Relaxed structures from a DFT study of a free-standing 0.54 nm thick (010) film of PtSi (Pnma); 3 atomic layers

They can include metastable forms, forms that only their symmetry keeps from distorting, and reference structures, such as a clean host or a free molecule. Many lattices were held, and may come from another functional.

A film (6 Pt and 6 Si atoms), relaxed in PBEsol:
12
Lattice="5.6158 0 0 0 5.953 0 0 0 18.6" pbc="T T F"
Si 3.808 0.371 7.572
Si 1 2.606 7.572
Pt 2.839 4.149 7.7
Pt 0.031 4.78 7.7
Pt 5.597 1.219 9.3
Pt 2.789 1.758 9.3
Si 4.532 3.447 9.3
Si 1.724 5.483 9.3
Pt 2.839 4.149 10.9
Pt 0.031 4.78 10.9
Si 3.808 0.371 11.028
Si 1 2.606 11.028

A film (6 Pt and 6 Si atoms), relaxed in r2SCAN:
12
Lattice="5.6158 0 0 0 5.953 0 0 0 18.6" pbc="T T F"
Si 3.806 0.368 7.556
Si 0.998 2.608 7.556
Pt 2.832 4.153 7.686
Pt 0.024 4.776 7.686
Pt 0.002 1.229 9.3
Pt 2.81 1.747 9.3
Si 4.531 3.454 9.3
Si 1.723 5.476 9.3
Pt 2.832 4.153 10.914
Pt 0.024 4.776 10.914
Si 3.806 0.368 11.044
Si 0.998 2.608 11.044
